Relaxed structures from a DFT study of these cases:
- H2O adsorbed on a full inhibitor layer of benzaldehyde (bound by benzaldehyde → C7H5O* + ½ H2; 2.5 per nm²) on bare Ru(0001)
- the reaction C7H5O* + H2O → benzaldehyde + OH* at a full inhibitor layer of benzaldehyde (bound by benzaldehyde → C7H5O* + ½ H2; 2.5 per nm²) on bare Ru(0001)

They can include metastable forms and reference structures, such as a clean host or a free molecule. Learned potentials proposed many of the starting structures, and made any amorphous part.

A slab (C28H22O5Ru100), relaxed in r2SCAN+rVV10 with the first 50 atoms held:
155
Lattice="13.485 0 0 -6.7425 11.6784 0 0 0 27.5" pbc="T T F"
Ru 0 1.557 6
Ru 2.697 1.557 6
Ru 5.394 1.557 6
Ru 8.091 1.557 6
Ru 10.788 1.557 6
Ru -1.349 3.893 6
Ru 1.348 3.893 6
Ru 4.045 3.893 6
Ru 6.742 3.893 6
Ru 9.439 3.893 6
Ru -2.697 6.229 6
Ru 0 6.229 6
Ru 2.697 6.229 6
Ru 5.394 6.229 6
Ru 8.091 6.229 6
Ru -4.046 8.564 6
Ru -1.349 8.564 6
Ru 1.348 8.564 6
Ru 4.045 8.564 6
Ru 6.742 8.564 6
Ru -5.394 10.9 6
Ru -2.697 10.9 6
Ru 0 10.9 6
Ru 2.697 10.9 6
Ru 5.394 10.9 6
Ru 1.348 0.779 8.126
Ru 4.045 0.779 8.126
Ru 6.742 0.779 8.126
Ru 9.439 0.779 8.126
Ru 12.136 0.779 8.126
Ru 0 3.114 8.126
Ru 2.697 3.114 8.126
Ru 5.394 3.114 8.126
Ru 8.091 3.114 8.126
Ru 10.788 3.114 8.126
Ru -1.349 5.45 8.126
Ru 1.348 5.45 8.126
Ru 4.045 5.45 8.126
Ru 6.742 5.45 8.126
Ru 9.439 5.45 8.126
Ru -2.697 7.786 8.126
Ru 0 7.786 8.126
Ru 2.697 7.786 8.126
Ru 5.394 7.786 8.126
Ru 8.091 7.786 8.126
Ru -4.046 10.121 8.126
Ru -1.349 10.121 8.126
Ru 1.348 10.121 8.126
Ru 4.045 10.121 8.126
Ru 6.742 10.121 8.126
Ru 8.088 1.553 10.225
Ru -1.345 3.893 10.233
Ru 4.056 3.894 10.242
Ru 6.756 3.888 10.237
Ru 9.446 3.89 10.243
Ru -2.701 6.235 10.225
Ru -0.002 6.218 10.236
Ru 2.715 6.23 10.243
Ru 5.39 6.228 10.244
Ru 8.084 6.227 10.245
Ru -4.049 8.56 10.243
Ru -1.338 8.559 10.232
Ru 1.341 8.563 10.229
Ru 4.048 8.577 10.246
Ru 6.734 8.557 10.236
Ru -2.689 10.892 10.248
Ru -0.004 10.875 10.24
Ru 5.386 10.914 10.239
Ru 5.388 1.547 10.253
Ru 0.006 1.573 10.258
Ru 2.705 1.573 10.264
Ru 10.787 1.554 10.253
Ru 1.352 3.894 10.262
Ru -5.394 10.9 10.25
Ru 2.688 10.897 10.263
Ru 1.366 0.748 12.298
Ru 4.074 0.753 12.299
Ru 6.751 0.758 12.258
Ru 12.169 0.786 12.332
Ru 5.417 3.076 12.305
Ru 8.108 3.077 12.313
Ru 10.792 3.1 12.332
Ru -1.381 5.476 12.321
Ru 1.365 5.515 12.346
Ru 4.023 5.473 12.276
Ru 9.433 5.475 12.339
Ru -2.667 7.761 12.272
Ru -0.057 7.792 12.272
Ru 2.718 7.801 12.255
Ru 5.377 7.755 12.271
Ru -4.042 10.084 12.258
Ru 6.749 10.108 12.287
Ru 9.407 0.791 12.363
Ru 0.058 3.119 12.401
Ru 2.726 3.128 12.387
Ru 6.735 5.456 12.37
Ru 8.058 7.807 12.373
Ru -1.405 10.105 12.407
Ru 1.32 10.065 12.44
Ru 4.013 10.117 12.399
C 7.052 3.667 13.956
C -1.279 4.238 13.954
C 5.385 11.208 13.951
C -2.104 10.604 14.208
O 4.128 0.124 14.316
O 1.532 0.321 14.443
O 5.949 3.129 14.366
O 11.306 3.424 14.393
C 0.121 4.227 14.411
C 7.494 5.002 14.386
C 0.844 5.486 14.446
O 6.34 10.402 14.376
C 4.01 11.028 14.405
C 8.492 0.336 14.524
C 9.892 0.525 14.479
C 0.812 2.995 14.549
C 2.984 4.228 14.468
C 8.924 5.27 14.46
C 2.264 5.483 14.464
C 6.541 6.065 14.494
C 9.364 6.614 14.501
C 7.023 7.431 14.492
C 8.421 7.71 14.526
C 3.483 9.699 14.521
H 2.464 0.075 14.629
C 2.268 3.002 14.554
C 2.039 9.538 14.562
C 1.193 10.681 14.562
H -5.849 11.251 14.609
H -0.92 8.236 14.704
H 7.857 1.156 14.845
H 10.336 1.451 14.826
H 4.024 4.215 14.775
H 9.577 4.485 14.819
H 5.536 5.866 14.848
H 0.298 6.366 14.766
H 2.789 6.375 14.791
H -3.105 6.816 14.821
H 6.354 8.23 14.793
H 0.283 2.124 14.906
H 1.632 8.608 14.946
H -4.726 8.665 14.914
H 4.116 8.9 14.891
H 0.19 10.576 14.944
H 2.796 2.155 14.969
C -2.128 9.823 15.469
C -1.451 8.603 15.583
H -3.305 11.27 16.548
C -2.809 10.309 16.598
H -0.945 6.929 16.823
C -1.471 7.875 16.76
C -2.843 9.573 17.773
C -2.179 8.353 17.86
H -3.386 9.956 18.629
H -2.208 7.782 18.78

A slab (C28H22O5Ru100), relaxed in r2SCAN+rVV10 with the first 50 atoms held:
155
Lattice="13.485 0 0 -6.7425 11.6784 0 0 0 27.5" pbc="T T F"
Ru 0 1.557 6
Ru 2.697 1.557 6
Ru 5.394 1.557 6
Ru 8.091 1.557 6
Ru 10.788 1.557 6
Ru -1.349 3.893 6
Ru 1.348 3.893 6
Ru 4.045 3.893 6
Ru 6.742 3.893 6
Ru 9.439 3.893 6
Ru -2.697 6.229 6
Ru 0 6.229 6
Ru 2.697 6.229 6
Ru 5.394 6.229 6
Ru 8.091 6.229 6
Ru -4.046 8.564 6
Ru -1.349 8.564 6
Ru 1.348 8.564 6
Ru 4.045 8.564 6
Ru 6.742 8.564 6
Ru -5.394 10.9 6
Ru -2.697 10.9 6
Ru 0 10.9 6
Ru 2.697 10.9 6
Ru 5.394 10.9 6
Ru 1.348 0.779 8.126
Ru 4.045 0.779 8.126
Ru 6.742 0.779 8.126
Ru 9.439 0.779 8.126
Ru 12.136 0.779 8.126
Ru 0 3.114 8.126
Ru 2.697 3.114 8.126
Ru 5.394 3.114 8.126
Ru 8.091 3.114 8.126
Ru 10.788 3.114 8.126
Ru -1.349 5.45 8.126
Ru 1.348 5.45 8.126
Ru 4.045 5.45 8.126
Ru 6.742 5.45 8.126
Ru 9.439 5.45 8.126
Ru -2.697 7.786 8.126
Ru 0 7.786 8.126
Ru 2.697 7.786 8.126
Ru 5.394 7.786 8.126
Ru 8.091 7.786 8.126
Ru -4.046 10.121 8.126
Ru -1.349 10.121 8.126
Ru 1.348 10.121 8.126
Ru 4.045 10.121 8.126
Ru 6.742 10.121 8.126
Ru 2.71 1.57 10.249
Ru 5.392 1.553 10.246
Ru 8.091 1.553 10.226
Ru 10.787 1.556 10.249
Ru -1.343 3.896 10.234
Ru 4.056 3.894 10.241
Ru 6.758 3.893 10.238
Ru 9.448 3.894 10.241
Ru -2.698 6.239 10.231
Ru 0.001 6.216 10.245
Ru 2.713 6.228 10.244
Ru 5.39 6.228 10.244
Ru 8.085 6.23 10.244
Ru -1.338 8.558 10.236
Ru 1.342 8.561 10.229
Ru 4.046 8.575 10.244
Ru 6.733 8.556 10.232
Ru -5.398 10.896 10.238
Ru -0.007 10.873 10.242
Ru 5.38 10.915 10.233
Ru 0.01 1.576 10.25
Ru 1.353 3.897 10.265
Ru -4.042 8.565 10.263
Ru -2.691 10.882 10.257
Ru 2.686 10.896 10.262
Ru 1.372 0.747 12.26
Ru 4.1 0.764 12.286
Ru 6.757 0.765 12.251
Ru 12.173 0.785 12.32
Ru 5.424 3.087 12.303
Ru 8.115 3.08 12.31
Ru 10.79 3.101 12.327
Ru -1.375 5.478 12.337
Ru 4.026 5.471 12.273
Ru 9.434 5.478 12.335
Ru -2.659 7.766 12.285
Ru -0.049 7.79 12.278
Ru 2.713 7.797 12.258
Ru 5.376 7.758 12.271
Ru -4.087 10.138 12.29
Ru 6.719 10.107 12.271
Ru 9.415 0.791 12.361
Ru 0.058 3.11 12.399
Ru 2.73 3.115 12.396
Ru 1.375 5.499 12.364
Ru 6.736 5.462 12.372
Ru 8.06 7.811 12.366
Ru -1.396 10.108 12.415
Ru 1.322 10.064 12.443
Ru 4.017 10.117 12.398
C 7.067 3.664 13.956
C -1.289 4.197 13.956
C 5.409 11.242 13.959
C -1.959 10.718 14.231
O -4.864 11.343 14.188
O 4.354 0.26 14.332
O 5.966 3.121 14.365
O 11.273 3.399 14.383
C 0.106 4.116 14.411
C 7.5 5.002 14.386
O 6.362 10.438 14.4
C 4.033 11.039 14.402
C 8.503 0.31 14.523
C 9.899 0.523 14.476
C 0.757 2.85 14.534
C 2.213 2.823 14.547
C 2.967 4.028 14.49
C 2.286 5.307 14.49
C 8.927 5.283 14.456
C 0.869 5.353 14.468
C 6.536 6.056 14.498
C 9.353 6.632 14.495
C 7.005 7.425 14.494
C 8.4 7.719 14.521
C 3.529 9.7 14.52
C 2.09 9.516 14.56
C 1.228 10.646 14.566
H -5.747 11.012 14.569
H -1.091 8.195 14.696
H 7.853 1.12 14.841
H 10.328 1.456 14.821
H 4.003 3.987 14.807
H 9.588 4.504 14.815
H 5.532 5.842 14.848
H 0.349 6.239 14.816
H 2.835 6.178 14.836
H -3.117 6.844 14.812
H 6.329 8.219 14.794
H -4.16 11.641 14.791
H 0.197 1.993 14.889
H 2.724 1.952 14.935
H 1.696 8.577 14.936
H -4.753 8.679 14.901
H 4.175 8.911 14.889
H 0.236 10.524 14.964
C -1.99 9.959 15.51
C -1.495 8.653 15.601
H -2.838 11.586 16.636
C -2.5 10.556 16.674
H -1.154 6.937 16.838
C -1.534 7.952 16.794
C -2.071 8.546 17.933
C -2.549 9.852 17.867
H -2.955 10.324 18.754
H -2.112 7.998 18.866

A slab (C21H16O4Ru100), relaxed in r2SCAN+rVV10 with the first 50 atoms held:
141
Lattice="13.485 0 0 -6.7425 11.6784 0 0 0 27.5" pbc="T T F"
Ru 0 1.557 6
Ru 2.697 1.557 6
Ru 5.394 1.557 6
Ru 8.091 1.557 6
Ru 10.788 1.557 6
Ru -1.349 3.893 6
Ru 1.348 3.893 6
Ru 4.045 3.893 6
Ru 6.742 3.893 6
Ru 9.439 3.893 6
Ru -2.697 6.229 6
Ru 0 6.229 6
Ru 2.697 6.229 6
Ru 5.394 6.229 6
Ru 8.091 6.229 6
Ru -4.046 8.564 6
Ru -1.349 8.564 6
Ru 1.348 8.564 6
Ru 4.045 8.564 6
Ru 6.742 8.564 6
Ru -5.394 10.9 6
Ru -2.697 10.9 6
Ru 0 10.9 6
Ru 2.697 10.9 6
Ru 5.394 10.9 6
Ru 1.348 0.779 8.126
Ru 4.045 0.779 8.126
Ru 6.742 0.779 8.126
Ru 9.439 0.779 8.126
Ru 12.136 0.779 8.126
Ru 0 3.114 8.126
Ru 2.697 3.114 8.126
Ru 5.394 3.114 8.126
Ru 8.091 3.114 8.126
Ru 10.788 3.114 8.126
Ru -1.349 5.45 8.126
Ru 1.348 5.45 8.126
Ru 4.045 5.45 8.126
Ru 6.742 5.45 8.126
Ru 9.439 5.45 8.126
Ru -2.697 7.786 8.126
Ru 0 7.786 8.126
Ru 2.697 7.786 8.126
Ru 5.394 7.786 8.126
Ru 8.091 7.786 8.126
Ru -4.046 10.121 8.126
Ru -1.349 10.121 8.126
Ru 1.348 10.121 8.126
Ru 4.045 10.121 8.126
Ru 6.742 10.121 8.126
Ru 8.103 1.549 10.241
Ru 0.004 1.57 10.249
Ru 5.397 1.559 10.237
Ru 10.785 1.554 10.246
Ru -1.345 3.895 10.235
Ru 4.052 3.891 10.245
Ru 6.756 3.889 10.244
Ru -2.694 6.239 10.238
Ru 0.007 6.223 10.249
Ru 2.714 6.229 10.23
Ru 5.389 6.229 10.244
Ru 8.08 6.233 10.249
Ru -1.34 8.553 10.239
Ru 1.343 8.559 10.242
Ru 6.737 8.561 10.234
Ru -5.39 10.903 10.232
Ru -0.004 10.881 10.24
Ru 5.384 10.91 10.243
Ru 2.691 1.564 10.256
Ru 1.348 3.896 10.263
Ru 9.442 3.895 10.252
Ru -4.038 8.564 10.265
Ru 4.042 8.568 10.255
Ru -2.691 10.879 10.252
Ru 2.693 10.898 10.258
Ru 6.687 10.144 12.25
Ru 1.343 0.702 12.312
Ru 12.114 0.737 12.28
Ru 4.103 0.76 12.289
Ru 6.774 0.752 12.266
Ru 9.453 0.766 12.301
Ru 8.132 3.047 12.34
Ru 5.42 3.099 12.31
Ru 10.766 3.084 12.342
Ru -1.37 5.475 12.339
Ru 4.029 5.475 12.276
Ru 9.439 5.492 12.34
Ru -2.654 7.776 12.297
Ru -0.011 7.801 12.3
Ru 2.706 7.821 12.282
Ru 5.358 7.808 12.291
Ru 1.363 10.111 12.302
Ru 4.028 10.124 12.299
Ru -4.096 10.158 12.309
Ru 0.052 3.103 12.386
Ru 2.726 3.105 12.381
Ru 1.388 5.489 12.368
Ru 6.737 5.475 12.372
Ru 8.061 7.823 12.378
Ru -1.342 10.12 12.393
C 7.066 3.671 13.961
C -1.291 4.197 13.957
O -4.864 11.202 14.045
C -1.774 10.82 14.225
O 4.498 0.32 14.32
O 5.953 3.162 14.361
O 11.271 3.383 14.358
C 0.096 4.062 14.409
C 7.522 5.007 14.384
H -5.655 10.81 14.446
C 0.673 2.759 14.525
C 2.935 3.805 14.526
C 2.331 5.123 14.508
C 0.92 5.258 14.477
C 8.951 5.273 14.468
C 6.567 6.07 14.501
C 9.393 6.617 14.52
C 7.054 7.435 14.517
C 8.451 7.712 14.54
C 2.121 2.646 14.55
H 3.967 3.715 14.839
H 9.6 4.479 14.813
H 2.927 5.964 14.847
H 0.45 6.168 14.834
H -3.073 6.821 14.841
H 6.366 8.217 14.828
H 2.563 1.706 14.859
H 0.065 1.931 14.869
H 5.565 5.862 14.857
H -4.682 8.669 14.906
H -0.106 8.77 14.877
C -1.769 9.997 15.454
C -0.876 8.935 15.629
H -3.422 11.073 16.285
C -2.738 10.247 16.434
C -0.96 8.128 16.753
H -0.254 7.317 16.894
C -2.835 9.42 17.543
C -1.951 8.358 17.705
H -3.602 9.603 18.287
H -2.027 7.715 18.574

A slab (C21H16O4Ru100), relaxed in r2SCAN+rVV10 with the first 50 atoms held:
141
Lattice="13.485 0 0 -6.7425 11.6784 0 0 0 27.5" pbc="T T F"
Ru 0 1.557 6
Ru 2.697 1.557 6
Ru 5.394 1.557 6
Ru 8.091 1.557 6
Ru 10.788 1.557 6
Ru -1.349 3.893 6
Ru 1.348 3.893 6
Ru 4.045 3.893 6
Ru 6.742 3.893 6
Ru 9.439 3.893 6
Ru -2.697 6.229 6
Ru 0 6.229 6
Ru 2.697 6.229 6
Ru 5.394 6.229 6
Ru 8.091 6.229 6
Ru -4.046 8.564 6
Ru -1.349 8.564 6
Ru 1.348 8.564 6
Ru 4.045 8.564 6
Ru 6.742 8.564 6
Ru -5.394 10.9 6
Ru -2.697 10.9 6
Ru 0 10.9 6
Ru 2.697 10.9 6
Ru 5.394 10.9 6
Ru 1.348 0.779 8.126
Ru 4.045 0.779 8.126
Ru 6.742 0.779 8.126
Ru 9.439 0.779 8.126
Ru 12.136 0.779 8.126
Ru 0 3.114 8.126
Ru 2.697 3.114 8.126
Ru 5.394 3.114 8.126
Ru 8.091 3.114 8.126
Ru 10.788 3.114 8.126
Ru -1.349 5.45 8.126
Ru 1.348 5.45 8.126
Ru 4.045 5.45 8.126
Ru 6.742 5.45 8.126
Ru 9.439 5.45 8.126
Ru -2.697 7.786 8.126
Ru 0 7.786 8.126
Ru 2.697 7.786 8.126
Ru 5.394 7.786 8.126
Ru 8.091 7.786 8.126
Ru -4.046 10.121 8.126
Ru -1.349 10.121 8.126
Ru 1.348 10.121 8.126
Ru 4.045 10.121 8.126
Ru 6.742 10.121 8.126
Ru 8.102 1.548 10.238
Ru 0.003 1.571 10.247
Ru 5.397 1.558 10.241
Ru 10.785 1.555 10.247
Ru -1.345 3.894 10.234
Ru 4.053 3.89 10.245
Ru 6.754 3.887 10.244
Ru -2.693 6.239 10.237
Ru 0.005 6.223 10.248
Ru 2.714 6.229 10.228
Ru 5.388 6.231 10.246
Ru 8.079 6.231 10.243
Ru -1.341 8.555 10.241
Ru 1.342 8.56 10.241
Ru 6.735 8.563 10.246
Ru -5.391 10.904 10.226
Ru -0.004 10.883 10.237
Ru 2.692 1.566 10.26
Ru 1.349 3.895 10.265
Ru 9.442 3.893 10.254
Ru -4.036 8.558 10.257
Ru 4.044 8.569 10.255
Ru -2.686 10.878 10.253
Ru 2.696 10.897 10.258
Ru 5.386 10.907 10.252
Ru 1.346 0.704 12.303
Ru 6.773 0.749 12.268
Ru 12.108 0.747 12.28
Ru 4.093 0.754 12.294
Ru 9.451 0.766 12.3
Ru 8.129 3.049 12.34
Ru 5.42 3.095 12.316
Ru 10.765 3.085 12.343
Ru -1.375 5.474 12.339
Ru 4.026 5.474 12.274
Ru 9.433 5.487 12.329
Ru -2.653 7.778 12.298
Ru -0.013 7.802 12.299
Ru 2.709 7.821 12.28
Ru 5.357 7.806 12.297
Ru 1.364 10.114 12.301
Ru 4.027 10.125 12.299
Ru -4.094 10.155 12.287
Ru 6.701 10.15 12.268
Ru 0.053 3.103 12.39
Ru 2.726 3.11 12.394
Ru 1.385 5.495 12.368
Ru 6.735 5.47 12.37
Ru 8.064 7.819 12.363
Ru -1.341 10.123 12.408
C 7.076 3.685 13.965
C -1.302 4.192 13.956
O -4.971 11.11 13.988
C -1.781 10.779 14.242
O 4.372 0.237 14.357
O 5.961 3.174 14.365
O 11.26 3.384 14.364
C 0.088 4.075 14.408
C 7.516 5.029 14.384
C 0.695 2.787 14.53
C 2.935 3.895 14.521
C 2.297 5.196 14.506
C 0.884 5.291 14.472
C 8.94 5.333 14.458
C 6.535 6.069 14.499
C 9.339 6.694 14.507
C 6.982 7.445 14.503
C 8.37 7.762 14.532
H -4.231 11.47 14.506
C 2.147 2.716 14.556
H 3.969 3.826 14.839
H 9.61 4.563 14.82
H 5.535 5.836 14.844
H 2.87 6.054 14.846
H 0.385 6.189 14.818
H -3.127 6.931 14.811
H 6.275 8.217 14.8
H 0.076 8.891 14.833
H 2.621 1.813 14.918
H 0.112 1.944 14.883
H -4.805 8.742 14.875
C -1.671 9.961 15.47
C -0.679 8.983 15.612
H -3.371 10.888 16.408
C -2.614 10.118 16.494
C -0.643 8.173 16.735
H 0.144 7.436 16.847
C -2.597 9.283 17.601
C -1.613 8.307 17.725
H -3.348 9.396 18.373
H -1.596 7.66 18.594

A slab (C21H16O4Ru100), relaxed in r2SCAN+rVV10 with the first 50 atoms held:
141
Lattice="13.485 0 0 -6.7425 11.6784 0 0 0 27.5" pbc="T T F"
Ru 0 1.557 6
Ru 2.697 1.557 6
Ru 5.394 1.557 6
Ru 8.091 1.557 6
Ru 10.788 1.557 6
Ru -1.348 3.893 6
Ru 1.348 3.893 6
Ru 4.045 3.893 6
Ru 6.742 3.893 6
Ru 9.44 3.893 6
Ru -2.697 6.228 6
Ru 0 6.228 6
Ru 2.697 6.228 6
Ru 5.394 6.228 6
Ru 8.091 6.228 6
Ru -4.045 8.564 6
Ru -1.348 8.564 6
Ru 1.348 8.564 6
Ru 4.045 8.564 6
Ru 6.742 8.564 6
Ru -5.394 10.9 6
Ru -2.697 10.9 6
Ru 0 10.9 6
Ru 2.697 10.9 6
Ru 5.394 10.9 6
Ru 1.348 0.779 8.126
Ru 4.045 0.779 8.126
Ru 6.742 0.779 8.126
Ru 9.44 0.779 8.126
Ru 12.136 0.779 8.126
Ru 0 3.114 8.126
Ru 2.697 3.114 8.126
Ru 5.394 3.114 8.126
Ru 8.091 3.114 8.126
Ru 10.788 3.114 8.126
Ru -1.348 5.45 8.126
Ru 1.348 5.45 8.126
Ru 4.045 5.45 8.126
Ru 6.742 5.45 8.126
Ru 9.44 5.45 8.126
Ru -2.697 7.786 8.126
Ru 0 7.786 8.126
Ru 2.697 7.786 8.126
Ru 5.394 7.786 8.126
Ru 8.091 7.786 8.126
Ru -4.045 10.121 8.126
Ru -1.348 10.121 8.126
Ru 1.348 10.121 8.126
Ru 4.045 10.121 8.126
Ru 6.742 10.121 8.126
Ru 8.102 1.549 10.237
Ru -0.007 1.562 10.233
Ru 5.391 1.553 10.245
Ru -1.35 3.897 10.237
Ru 4.051 3.892 10.247
Ru 6.754 3.885 10.245
Ru -2.694 6.239 10.234
Ru 2.712 6.224 10.231
Ru 5.386 6.234 10.245
Ru 8.082 6.233 10.246
Ru -1.338 8.554 10.243
Ru 1.34 8.558 10.241
Ru -2.685 10.891 10.249
Ru 0.001 10.883 10.235
Ru 5.392 10.902 10.241
Ru 2.701 1.562 10.251
Ru 10.787 1.563 10.26
Ru 1.351 3.894 10.258
Ru 9.439 3.894 10.256
Ru 0.008 6.222 10.251
Ru -4.046 8.567 10.259
Ru 4.047 8.567 10.256
Ru 6.738 8.564 10.252
Ru -5.39 10.892 10.251
Ru 2.695 10.901 10.253
Ru 1.366 0.783 12.25
Ru 4.069 0.741 12.31
Ru 6.776 0.745 12.27
Ru 12.139 0.71 12.313
Ru 9.429 0.765 12.294
Ru 8.126 3.047 12.346
Ru 5.417 3.09 12.313
Ru 10.758 3.092 12.344
Ru -1.376 5.478 12.34
Ru 4.028 5.488 12.28
Ru 9.43 5.487 12.335
Ru -2.662 7.771 12.292
Ru -0.009 7.799 12.301
Ru 2.701 7.814 12.284
Ru 5.356 7.8 12.298
Ru -4.032 10.12 12.283
Ru 1.36 10.108 12.304
Ru 3.994 10.104 12.278
Ru 6.713 10.186 12.318
Ru 0.037 3.118 12.379
Ru 2.723 3.089 12.384
Ru 1.381 5.476 12.366
Ru 6.731 5.464 12.362
Ru 8.059 7.836 12.372
Ru -1.347 10.115 12.392
C 7.065 3.677 13.966
C -1.314 4.212 13.962
O 6.252 11.388 14.034
C -1.994 10.646 14.213
O 4.144 0.095 14.316
O 5.953 3.164 14.367
O 11.233 3.419 14.367
C 0.071 4.032 14.403
C 7.497 5.024 14.381
C 2.018 2.513 14.523
C 0.581 2.701 14.509
C 2.895 3.633 14.529
C 2.352 4.975 14.512
C 0.95 5.191 14.477
C 8.919 5.337 14.46
C 6.508 6.055 14.49
C 9.307 6.701 14.512
C 6.942 7.434 14.491
C 8.33 7.761 14.536
H 5.543 10.999 14.564
H 2.417 1.555 14.839
H -0.066 1.892 14.824
H 9.593 4.573 14.828
H 2.991 5.788 14.847
H 5.509 5.813 14.833
H -3.164 6.944 14.822
H 6.228 8.199 14.787
H 3.916 3.497 14.863
H 0.532 6.116 14.856
H -4.852 8.731 14.913
H -0.22 8.705 14.88
C -1.983 9.797 15.426
C -1.02 8.799 15.612
H -3.72 10.75 16.252
C -2.985 9.964 16.391
C -1.073 7.971 16.723
H -0.315 7.21 16.869
C -3.049 9.119 17.488
C -2.097 8.118 17.655
H -3.843 9.238 18.216
H -2.148 7.458 18.513
